Relaxed structures from a DFT study of these cases:
- an O vacancy with added H near the interface of amorphous Al2O3 on amorphous InGa3Zn2O8
- an O vacancy near the interface of amorphous Al2O3 on amorphous InGa3Zn2O8

They can include metastable forms and reference structures, such as a clean host or a free molecule. Learned potentials proposed many of the starting structures, and made any amorphous part.

A periodic cell (Al52Ga30HIn10O157Zn20, charge +2, net moment 1 μB), relaxed in HSE06:
270
Lattice="11 0 0 0 11 0 0 0 25.3497" pbc="T T T"
Ga 8.366 3.89 0.207
O 7.844 9.36 0.247
O 0.293 9.903 0.301
In 2.529 3.885 0.402
Zn 7.241 0.235 0.516
Zn 3.604 0.676 0.649
O 5.614 7.192 0.715
Ga 5.552 5.235 0.92
Ga 9.581 9.097 0.944
Ga 3.455 7.322 0.974
O 3.697 5.451 1.124
O 8.946 5.462 1.118
O 5.814 3.155 1.199
In 10.972 6.178 1.19
O 1.528 7.701 1.174
O 8.983 2.841 1.613
O 0.383 1.012 1.741
O 2.995 2.294 1.672
Zn 10.925 2.893 1.654
O 3.304 10.151 1.779
Zn 1.478 9.643 1.892
O 6.273 0.301 2.19
O 9.044 10.458 2.236
O 0.753 4.495 2.338
O 9.904 7.762 2.331
Ga 6.068 2.047 2.601
Zn 8.332 6.409 2.734
O 6.01 5.488 2.758
O 3.962 7.827 2.753
Ga 10.37 0.354 3.116
O 7.268 7.981 3.111
Zn 8.601 3.678 3.242
Ga 5.639 7.259 3.287
Ga 2.82 1.981 3.444
Ga 3.896 9.914 3.477
In 7.338 9.99 3.451
O 0.435 9.806 3.631
O 4.667 2.491 3.846
Zn 4.775 4.513 3.813
O 1.006 6.743 3.931
O 7.294 2.355 3.963
Ga 10.735 8.057 3.961
Ga 1.288 4.849 4.063
O 2.872 0.35 4.199
O 8.71 5.219 4.28
Zn 2.855 7.147 4.281
O 10.062 1.699 4.362
O 5.466 9.826 4.429
O 1.775 2.966 4.56
O 3.161 5.205 4.66
O 3.039 8.902 5.058
O 8.5 10.607 5.106
Ga 8.361 1.478 5.241
O 5.223 7.23 5.152
Zn 1.633 10.253 5.162
Ga 5.511 2.435 5.535
O 5.937 4.229 5.549
O 10.097 8 5.663
Zn 10.741 2.938 5.803
O 0.576 4.723 5.828
Ga 4.705 8.856 5.94
In 7.853 4.95 6.171
O 6.72 1.273 6.283
Zn 4.829 5.775 6.295
O 8.823 2.869 6.491
In 2.481 3.831 6.469
O 4.069 2.373 6.726
Zn 10.809 6.338 6.652
In 9.149 9.476 6.749
O 0.794 10.199 6.866
O 4.689 10.391 7.075
O 7.138 9.11 7.401
Ga 6.479 10.816 7.381
O 0.974 2.518 7.456
O 9.186 5.75 7.469
O 6.317 5.888 7.581
Zn 1.492 0.702 7.733
O 3.683 5.028 7.691
O 1.351 7.059 7.661
O 4.275 8.045 7.837
Ga 0.932 8.745 8.042
O 8.795 0.23 8.098
Ga 4.448 1.796 8.415
In 8.048 2.221 8.446
O 10.144 8.895 8.574
Ga 3.86 9.732 8.638
Zn 2.96 6.607 8.712
In 6.224 7.632 8.683
O 6.1 1.02 8.805
O 3.133 0.596 8.86
Ga 5.409 4.725 8.881
O 7.1 3.935 9.074
Ga 0.35 2.756 9.215
Zn 8.786 5.137 9.239
O 2.152 9.323 9.342
O 9.641 3.232 9.543
O 4.454 3.186 9.614
O 0.249 0.859 9.67
Ga 9.576 10.931 9.803
O 1.599 3.93 9.883
O 4.845 6.217 9.894
O 7.784 7.229 9.952
Ga 9.485 7.901 9.992
O 5.279 9.662 10.021
O 10.162 6.252 10.318
Zn 1.909 0.008 10.399
O 8.236 1.054 10.58
Zn 6.354 0.449 10.687
Ga 3.084 3.305 10.818
O 2.292 6.83 10.777
H 5.078 9.107 10.787
O 9.691 9.486 11.029
In 0.739 5.367 11.238
O 2.436 1.654 11.481
In 9.145 2.64 11.697
Ga 4.2 6.413 11.672
Zn 7.643 6.327 11.766
Ga 2.056 8.35 11.919
O 3.537 4.622 12.031
O 5.283 1.139 12.128
O 0.006 3.484 12.103
O 8.192 4.514 12.129
O 5.885 7.084 12.263
Zn 3.676 0.451 12.757
O 10.255 1.008 12.802
Ga 0.991 1.544 12.752
O 8.368 7.873 12.94
Ga 9.742 9.11 12.889
O 3.43 7.64 12.976
O 0.5 8.297 12.992
O 0.66 5.632 13.303
O 1.993 10.981 13.426
Ga 6.22 1.934 13.485
Ga 6.627 8.288 13.52
O 8.049 2.136 13.599
O 6.025 3.735 13.69
Zn 4.148 4.178 13.772
Al 7.852 4.159 13.829
O 6.479 10.094 13.755
Al 0.184 4.05 13.909
O 1.405 2.734 14.016
Al 0.665 7.052 14.295
O 9.675 10.028 14.472
Ga 9.426 0.944 14.591
O 9.528 4.04 14.589
O 7.489 5.663 14.775
Al 3.724 7.556 14.835
O 4.195 5.753 14.982
O 5.483 1.393 15.123
O 5.757 7.646 15.083
O 3.408 9.35 15.113
Al 2.028 10.471 15.143
O 2.082 6.845 15.258
O 10.307 7.291 15.346
Al 6.445 10.861 15.32
O 3.32 3.464 15.496
Al 5.87 5.828 15.621
O 10.545 1.931 15.844
Al 1.513 2.525 15.804
O 0.857 4.309 15.769
Al 2.54 5.163 15.832
Al 8.74 6.529 15.768
O 8.03 0.42 15.891
O 2.329 0.967 16.001
Al 9.965 9.007 15.983
O 0.701 9.666 16.017
O 8.276 8.256 16.111
Al 4.798 2.74 16.194
Al 9.802 3.564 16.377
O 5.833 4.167 16.478
O 5.758 9.817 16.528
Al 6.619 8.244 16.758
Al 4.098 9.374 16.77
O 9.017 5.189 16.925
O 8.122 2.887 16.961
O 4.07 7.653 16.991
O 6.737 6.404 17.161
Al 7.352 4.443 17.369
Al 8.01 1.223 17.48
O 2.62 5.314 17.577
O 2.928 10.226 17.636
O 4.373 1.968 17.672
O 1.619 2.593 17.731
Al 1.188 9.643 17.759
Al 2.752 1.046 17.911
Al 2.911 6.981 18.137
O 10.261 9.146 18.072
O 10.405 3.494 18.165
O 1.464 7.979 18.224
O 6.598 0.624 18.341
O 9.441 0.842 18.447
Al 1.274 4.352 18.357
Al -0.001 1.828 18.515
O 6.904 8.545 18.486
O 0.969 0.241 18.558
O 0.203 5.746 18.583
Al 9.543 5.084 18.942
Al 7.328 6.849 18.944
Al 10.831 7.452 18.951
O 7.581 4.812 19.082
O 9.077 6.889 19.057
Al 5.211 1.564 19.221
Al 9.549 10.284 19.321
Al 6.45 10.065 19.427
O 4.771 9.377 19.608
O 3.465 0.952 19.665
O 3.544 6.798 19.752
O 6.047 2.922 20.132
O 1.981 4.257 20.06
O 6.043 6.457 20.106
O 0.565 1.925 20.22
O 8.063 10.122 20.206
Al 1.072 0.175 20.457
Al 6.223 4.711 20.532
O 5.789 0.474 20.633
Al 4.979 7.856 20.6
O 2.173 9.755 20.58
O 9.865 4.725 20.663
O 0.261 7.512 20.67
Al 3.845 10.48 20.66
Al 3.031 5.51 20.819
O 10.53 10.345 20.75
Al 1.395 3.044 21.233
O 4.452 4.611 21.4
Al 6.669 1.827 21.474
Al 0.125 5.841 21.526
Al 1.803 8.163 21.522
O 6.326 8.677 21.527
O 1.88 6.266 21.911
O 3.675 8.206 21.862
Al 7.717 9.6 21.866
O 8.344 2.359 21.956
O 7.272 4.88 22.029
Al 8.962 4.219 22.132
O 2.765 2.46 22.248
O 1.086 0.428 22.251
O 0.493 3.99 22.375
O 3.986 10.939 22.469
Al 10.715 10.194 22.573
Al 4.217 3.383 22.654
O 9.19 9.065 22.701
O 7.214 0.116 22.838
O 5.7 2.437 22.839
O 9.873 6.035 22.774
Al 2.556 0.832 23.024
O 0.904 8.847 23.032
Al 6.657 5.773 23.433
O 5.095 6.418 23.436
Al 8.558 1.397 23.456
Al 9.335 7.486 23.537
Al 4.286 7.928 23.464
Al 5.471 10.807 23.452
O 10.044 0.483 23.868
O 9.33 3.746 23.927
O 7.662 7.12 24.018
Al 0.095 3.964 24.051
O 5.476 9.153 24.105
O 4.114 3.453 24.421
O 2.972 8.044 24.635
O 2.167 0.557 24.683
Al 5.782 2.6 24.75
O 7.589 1.936 24.847
O 6.689 4.581 24.817
Al 1.134 8.409 24.774
O 5.254 0.815 24.909
O 0.984 5.146 24.992
O 10.339 7.727 24.988
Al 6.647 8.185 25.035
O 0.573 2.599 25.069
Al 0.456 0.753 25.221

A periodic cell (Al52Ga30HIn10O157Zn20, net moment 1 μB), relaxed in HSE06:
270
Lattice="11 0 0 0 11 0 0 0 25.3497" pbc="T T T"
Ga 8.381 3.928 0.212
O 7.881 9.351 0.22
O 0.29 9.89 0.276
In 2.533 3.888 0.419
Zn 7.56 0.292 0.684
Zn 3.595 0.659 0.66
O 5.601 7.192 0.693
Ga 5.545 5.228 0.929
Ga 9.599 9.062 0.925
Ga 3.462 7.334 0.973
O 3.693 5.461 1.117
O 8.973 5.475 1.132
O 5.799 3.159 1.194
In 0.004 6.171 1.237
O 1.53 7.704 1.167
O 9.002 2.84 1.576
O 0.373 0.979 1.729
O 2.987 2.28 1.665
Zn 10.944 2.864 1.652
O 3.302 10.096 1.733
Zn 1.457 9.665 1.888
O 9.012 10.518 2.147
O 6.296 0.307 2.166
O 0.791 4.453 2.327
O 9.9 7.778 2.328
Ga 6.064 2.05 2.599
O 6.003 5.485 2.757
Zn 8.33 6.398 2.755
O 3.953 7.808 2.759
Ga 10.338 0.353 3.123
O 7.258 7.98 3.068
Zn 8.683 3.646 3.255
Ga 5.635 7.25 3.308
Ga 2.836 1.972 3.444
Ga 3.874 9.847 3.446
In 7.317 9.982 3.457
O 0.408 9.807 3.606
O 4.67 2.472 3.849
O 7.325 2.378 3.902
Zn 4.787 4.51 3.851
O 0.974 6.696 3.872
Ga 10.737 8.047 3.969
O 2.878 0.312 4.133
Ga 1.298 4.787 4.075
O 10.046 1.766 4.3
O 8.709 5.211 4.281
Zn 2.817 7.113 4.289
O 5.445 9.755 4.394
O 1.798 2.926 4.575
O 3.144 5.191 4.65
O 2.999 8.879 5.044
O 8.587 10.618 5.009
O 5.214 7.182 5.147
Zn 1.63 10.3 5.149
Ga 8.336 1.482 5.199
Ga 5.446 2.404 5.576
O 5.91 4.189 5.56
O 10.09 7.982 5.658
O 0.549 4.655 5.815
Zn 10.728 2.865 5.875
Ga 4.676 8.808 5.933
O 6.677 1.18 6.153
In 7.837 4.912 6.176
Zn 4.813 5.755 6.335
O 8.784 2.829 6.486
In 2.444 3.795 6.538
Zn 10.771 6.273 6.618
In 9.18 9.531 6.737
O 4.035 2.339 6.776
O 0.665 10.225 6.771
O 4.642 10.387 7.017
O 7.146 9.125 7.347
Ga 6.425 10.801 7.339
O 0.969 2.438 7.498
O 9.188 5.682 7.474
O 1.381 6.976 7.501
O 6.333 5.856 7.582
O 3.672 5.013 7.72
O 4.324 8.009 7.771
Ga 0.891 8.661 7.819
Zn 1.441 0.571 7.888
O 8.868 0.232 8.123
Ga 4.417 1.777 8.479
In 8.071 2.206 8.478
O 10.158 8.795 8.504
Ga 3.857 9.71 8.58
Zn 2.944 6.634 8.693
In 6.261 7.63 8.665
O 6.111 1.015 8.761
Ga 5.441 4.72 8.925
O 3.151 0.55 8.965
O 2.121 9.285 9.014
O 7.133 3.929 9.133
Ga 0.401 2.711 9.28
Zn 8.825 5.111 9.266
O 9.678 3.192 9.563
O 0.319 0.792 9.747
O 4.483 3.185 9.658
Ga 9.601 10.944 9.845
O 1.626 3.952 9.88
O 4.888 6.231 9.901
O 7.814 7.21 9.947
O 5.315 9.601 9.944
Ga 9.524 7.875 9.957
O 10.202 6.234 10.323
Zn 1.918 10.696 10.501
O 8.239 1.051 10.604
Zn 6.363 0.421 10.655
H 5.096 9.08 10.728
Ga 3.094 3.322 10.844
O 2.35 6.924 10.751
O 9.699 9.457 11.014
In 0.828 5.431 11.238
O 2.438 1.723 11.527
Ga 4.151 6.484 11.648
In 9.139 2.674 11.697
Zn 7.609 6.342 11.754
Ga 2.124 8.585 11.901
O 3.503 4.684 12.034
O 5.28 1.071 12.107
O 10.993 3.551 12.09
O 8.151 4.526 12.15
O 5.861 7.144 12.256
Zn 3.589 0.352 12.559
O 10.249 1.08 12.825
Ga 1.01 1.568 12.766
Ga 9.764 9.081 12.873
O 3.388 7.667 13.002
O 8.368 7.86 12.971
O 0.524 8.324 12.987
O 0.708 5.648 13.321
O 1.959 0.059 13.511
Ga 6.176 1.903 13.463
Ga 6.625 8.312 13.518
O 8.013 2.154 13.625
O 5.978 3.71 13.696
Al 7.813 4.136 13.839
Zn 4.119 4.21 13.761
O 6.509 10.109 13.792
Al 0.153 4.079 13.867
O 1.356 2.78 14.047
Al 0.704 7.092 14.268
O 9.671 10.04 14.446
Ga 9.425 0.964 14.584
O 9.519 4.071 14.592
O 7.465 5.646 14.795
Al 3.706 7.574 14.817
O 4.181 5.772 14.996
O 5.758 7.659 15.093
O 3.39 9.361 15.143
O 5.494 1.405 15.15
Al 2.025 10.51 15.174
O 2.075 6.87 15.301
O 10.32 7.308 15.309
Al 6.453 10.883 15.345
O 3.3 3.487 15.509
Al 5.85 5.845 15.636
Al 8.76 6.529 15.72
Al 1.489 2.548 15.821
O 0.828 4.326 15.85
O 8.049 0.422 15.912
O 10.537 1.944 15.876
Al 2.523 5.181 15.85
Al 9.963 9.018 15.935
O 0.683 9.695 16.042
O 2.318 0.997 16.054
O 8.288 8.247 16.114
Al 4.789 2.756 16.186
Al 9.83 3.602 16.377
O 5.822 4.182 16.492
O 5.758 9.831 16.545
Al 6.619 8.25 16.752
Al 4.095 9.383 16.783
O 9.023 5.224 16.925
O 8.131 2.917 16.958
O 4.092 7.67 17.032
O 6.721 6.414 17.179
Al 7.356 4.471 17.356
Al 8.027 1.254 17.48
O 2.626 5.331 17.598
O 4.371 1.993 17.679
O 2.926 10.237 17.657
O 1.611 2.611 17.767
Al 1.179 9.656 17.777
Al 2.749 1.066 17.921
Al 2.915 6.998 18.148
O 10.267 9.155 18.119
O 10.394 3.514 18.186
O 1.466 7.992 18.237
O 6.608 0.65 18.337
Al 1.261 4.372 18.348
O 9.438 0.864 18.474
Al 10.998 1.848 18.529
O 6.916 8.564 18.482
O 0.965 0.255 18.579
O 0.196 5.768 18.592
Al 9.539 5.098 18.95
Al 7.326 6.864 18.939
Al 10.825 7.473 18.962
O 7.584 4.82 19.079
O 9.071 6.899 19.088
Al 5.215 1.584 19.216
Al 9.547 10.299 19.338
Al 6.456 10.088 19.407
O 4.786 9.388 19.623
O 3.47 0.968 19.672
O 3.539 6.816 19.768
O 6.052 2.935 20.133
O 1.968 4.275 20.066
O 6.039 6.464 20.099
O 0.559 1.936 20.241
O 8.056 10.129 20.216
Al 1.071 0.187 20.47
Al 6.228 4.722 20.527
O 5.793 0.489 20.623
Al 4.984 7.864 20.611
O 2.177 9.768 20.585
O 9.868 4.724 20.668
O 0.268 7.52 20.679
Al 3.852 10.494 20.665
Al 3.029 5.519 20.822
O 10.525 10.362 20.769
Al 1.4 3.057 21.242
O 4.449 4.613 21.389
Al 6.663 1.836 21.477
Al 0.128 5.847 21.528
Al 1.811 8.172 21.525
O 6.333 8.65 21.551
O 1.883 6.274 21.921
O 3.678 8.22 21.868
Al 7.708 9.597 21.873
O 8.34 2.361 21.965
O 7.273 4.891 22.028
Al 8.962 4.232 22.14
O 1.094 0.433 22.263
O 2.771 2.468 22.255
O 0.5 4.003 22.385
O 3.998 10.944 22.468
Al 10.717 10.195 22.582
Al 4.222 3.401 22.662
O 9.188 9.066 22.702
O 7.2 0.116 22.833
O 5.71 2.463 22.841
O 9.862 6.045 22.76
Al 2.569 0.836 23.033
O 0.907 8.85 23.03
Al 6.657 5.778 23.439
O 5.091 6.411 23.406
Al 8.534 1.374 23.452
Al 9.331 7.487 23.54
Al 4.296 7.927 23.465
Al 5.467 10.816 23.493
O 10.03 0.478 23.865
O 9.33 3.769 23.929
O 7.658 7.124 24.022
Al 0.097 3.962 24.061
O 5.475 9.155 24.115
O 4.117 3.488 24.421
O 2.971 8.032 24.623
O 2.159 0.545 24.682
Al 5.767 2.579 24.764
O 6.705 4.596 24.827
Al 1.138 8.395 24.77
O 5.171 0.857 24.882
O 7.587 1.904 24.857
O 0.982 5.141 25.004
O 10.354 7.704 24.978
Al 6.654 8.201 25.049
O 0.569 2.584 25.056
Al 0.453 0.743 25.214

A periodic cell (Al52Ga30In10O158Zn20), relaxed in r2SCAN:
270
Lattice="11 0 0 0 11 0 0 0 25.3497" pbc="T T T"
Ga 8.376 3.861 0.199
O 7.916 9.386 0.196
O 0.327 9.898 0.312
In 2.518 3.858 0.425
Zn 7.66 0.347 0.744
Zn 3.623 0.701 0.746
Ga 5.599 5.196 0.93
O 5.862 7.143 0.853
Ga 9.609 9.095 0.925
Ga 3.295 7.235 0.981
O 3.73 5.436 1.069
O 8.893 5.455 1.101
O 5.782 3.156 1.197
In 10.911 6.151 1.154
O 1.46 7.71 1.171
O 8.99 2.807 1.597
Zn 10.938 2.877 1.718
O 0.37 1 1.764
O 2.949 2.308 1.756
Zn 1.488 9.636 1.959
O 6.306 0.346 2.135
O 3.171 10.469 2.16
O 9.031 10.523 2.164
O 0.734 4.524 2.314
O 9.849 7.753 2.299
Ga 6.018 2.067 2.626
O 3.912 7.825 2.62
Zn 8.253 6.368 2.743
O 6.021 5.452 2.783
Ga 5.621 7.3 3.049
Ga 10.359 0.344 3.178
O 7.278 8.003 3.217
Zn 8.678 3.632 3.283
Ga 2.717 2 3.537
In 7.262 10.034 3.475
O 0.428 9.806 3.677
O 4.605 2.471 3.882
Zn 4.777 4.539 3.872
O 1.074 6.799 3.862
Ga 10.724 8.024 3.887
Ga 3.694 10.207 3.871
O 7.262 2.413 3.95
Ga 1.252 4.921 4.064
Zn 2.983 7.166 4.243
O 9.993 1.812 4.268
O 8.744 5.231 4.276
O 1.64 3.067 4.544
O 5.404 9.983 4.488
O 2.659 0.557 4.714
O 3.135 5.213 4.658
O 5.127 7.272 5.017
O 8.566 10.636 5.025
O 3.023 8.912 5.092
Ga 8.328 1.515 5.24
Ga 5.451 2.459 5.579
O 5.891 4.253 5.609
Zn 1.244 9.492 5.575
O 10.499 8.249 5.727
Zn 10.77 2.953 5.758
O 0.533 4.855 5.867
Ga 4.839 8.875 5.997
In 7.835 5.006 6.194
O 6.686 1.298 6.25
Zn 4.839 5.885 6.277
O 8.831 2.921 6.466
In 2.415 3.979 6.527
Zn 2.358 0.884 6.695
In 8.907 9.316 6.7
O 3.961 2.377 6.75
Zn 10.859 6.439 6.782
O 4.622 10.501 7.034
O 6.806 9.044 7.161
O 1.05 2.401 7.258
O 9.111 6.04 7.432
O 1.699 10.031 7.38
Ga 6.446 10.878 7.425
O 6.263 6.07 7.589
O 3.695 5.13 7.679
O 4.071 8.143 7.884
O 8.468 0.132 8.023
O 1.198 7.124 8.015
In 8.03 2.26 8.438
Ga 4.414 1.899 8.509
Ga 0.873 8.818 8.53
Ga 3.574 9.88 8.485
O 10.017 9.073 8.615
O 3.057 0.714 8.777
O 6.045 1.102 8.821
Zn 2.937 6.614 8.768
In 6.007 7.777 8.83
O 7.117 4.044 8.945
Ga 5.42 4.822 8.854
Ga 0.355 2.685 8.987
Zn 8.828 5.171 9.149
O 9.674 3.327 9.383
O 4.456 3.313 9.647
O 10.995 0.948 9.654
O 1.563 3.952 9.695
Ga 9.454 10.89 9.705
O 4.841 6.26 9.928
O 7.623 7.386 10.038
Ga 9.335 7.976 10.021
O 1.805 9.417 10.081
O 4.872 9.779 10.085
Zn 1.757 0.36 10.182
O 10.031 6.324 10.324
O 8.191 1.106 10.515
Zn 6.274 0.498 10.667
O 2.322 6.776 10.739
Ga 2.991 3.373 10.781
In 0.693 5.401 11.113
O 9.571 9.535 11.061
O 4.242 9.204 11.336
O 2.363 1.744 11.374
In 9.26 2.588 11.601
Zn 7.639 6.233 11.698
Ga 4.192 6.426 11.7
Ga 2.18 8.417 11.688
O 10.984 3.611 12.008
O 3.507 4.634 12.03
O 8.191 4.441 12.077
O 5.271 1.076 12.154
O 5.898 6.821 12.421
O 10.421 1.028 12.824
Ga 1.25 1.337 12.795
O 0.603 8.341 12.855
Ga 9.794 9.068 12.851
Zn 4.29 10.514 12.877
O 3.355 7.609 13.007
O 8.379 7.837 12.958
O 0.778 5.626 13.248
O 2.25 10.806 13.323
Ga 6.226 1.918 13.429
Ga 6.618 8.179 13.474
O 8.091 2.091 13.569
O 6.044 3.706 13.712
Zn 4.151 4.129 13.719
O 6.217 9.994 13.745
Al 0.223 4.035 13.767
Al 7.894 4.094 13.782
O 1.408 2.697 13.967
Al 0.802 7.087 14.157
O 9.702 10.009 14.43
Ga 9.5 0.947 14.533
O 9.594 4.031 14.537
O 7.541 5.594 14.768
Al 3.751 7.503 14.823
O 4.219 5.71 14.972
O 5.537 1.368 15.12
O 5.81 7.596 15.1
O 3.521 9.319 15.1
Al 2.118 10.423 15.06
O 10.395 7.289 15.194
O 2.107 6.838 15.286
Al 6.454 10.838 15.303
O 3.336 3.428 15.475
Al 5.909 5.773 15.587
Al 8.861 6.476 15.638
O 8.062 0.371 15.841
Al 1.548 2.493 15.753
O 0.876 4.267 15.78
Al 2.555 5.135 15.809
O 2.353 0.92 15.948
O 10.593 1.895 15.858
Al 10.029 8.969 15.9
O 0.775 9.625 15.96
Al 4.836 2.715 16.149
O 8.361 8.179 16.08
Al 9.909 3.578 16.324
O 5.87 4.13 16.475
O 5.833 9.779 16.539
Al 6.7 8.185 16.721
Al 4.17 9.333 16.775
O 8.197 2.884 16.907
O 9.101 5.197 16.888
O 4.113 7.62 17.004
O 6.761 6.355 17.164
Al 7.417 4.44 17.319
Al 8.068 1.214 17.413
O 4.406 1.94 17.635
O 2.664 5.276 17.564
O 2.992 10.198 17.62
O 1.666 2.551 17.708
Al 1.237 9.617 17.711
Al 2.79 1.017 17.873
Al 2.947 6.944 18.126
O 10.309 9.122 18.054
O 10.459 3.477 18.155
O 1.508 7.959 18.21
O 6.651 0.63 18.305
Al 1.316 4.313 18.336
O 9.472 0.812 18.425
O 1.018 0.205 18.531
Al 0.04 1.794 18.474
O 6.979 8.525 18.453
O 0.26 5.725 18.596
Al 9.593 5.054 18.927
Al 7.373 6.816 18.913
Al 10.873 7.438 18.937
O 7.64 4.772 19.054
O 9.122 6.862 19.068
Al 5.244 1.563 19.184
Al 6.5 10.062 19.342
Al 9.575 10.252 19.305
O 3.5 0.939 19.644
O 4.844 9.344 19.622
O 3.566 6.779 19.754
O 2.026 4.215 20.05
O 6.066 2.907 20.123
O 6.078 6.43 20.075
O 0.601 1.891 20.195
O 8.078 10.089 20.201
Al 1.129 0.147 20.439
Al 6.265 4.691 20.51
O 5.807 0.453 20.595
Al 5.02 7.823 20.615
O 2.247 9.738 20.585
O 9.898 4.688 20.655
O 0.303 7.507 20.661
O 10.572 10.33 20.73
Al 3.925 10.489 20.658
Al 3.056 5.482 20.813
Al 1.429 3.002 21.225
O 4.488 4.613 21.412
Al 6.668 1.798 21.476
Al 0.151 5.823 21.508
Al 1.849 8.144 21.517
O 6.356 8.573 21.607
O 1.902 6.234 21.908
O 3.714 8.144 21.888
Al 7.715 9.567 21.864
O 8.354 2.325 21.956
O 7.297 4.872 22.018
Al 8.982 4.192 22.125
O 1.134 0.41 22.25
O 2.807 2.421 22.236
O 0.527 3.95 22.37
O 4.038 10.898 22.485
Al 10.744 10.19 22.556
Al 4.234 3.378 22.663
O 9.898 6.027 22.749
O 9.216 9.061 22.674
O 7.201 0.087 22.835
O 5.723 2.439 22.839
O 0.933 8.841 23.019
Al 2.606 0.8 23.052
Al 8.552 1.34 23.45
Al 6.678 5.75 23.442
Al 9.349 7.478 23.504
Al 4.314 7.9 23.502
O 5.106 6.381 23.556
Al 5.485 10.776 23.552
O 10.063 0.465 23.865
O 9.354 3.743 23.919
Al 0.121 3.943 24.047
O 7.688 7.106 23.998
O 5.486 9.115 24.184
O 4.102 3.447 24.422
O 2.203 0.529 24.721
O 2.968 8.035 24.653
Al 5.768 2.572 24.763
O 6.708 4.525 24.791
Al 1.124 8.415 24.765
O 5.155 0.85 24.907
O 7.604 1.898 24.852
O 0.995 5.159 24.965
O 10.35 7.721 24.955
O 0.602 2.59 25.083
Al 6.723 8.176 25.073
Al 0.488 0.746 25.257
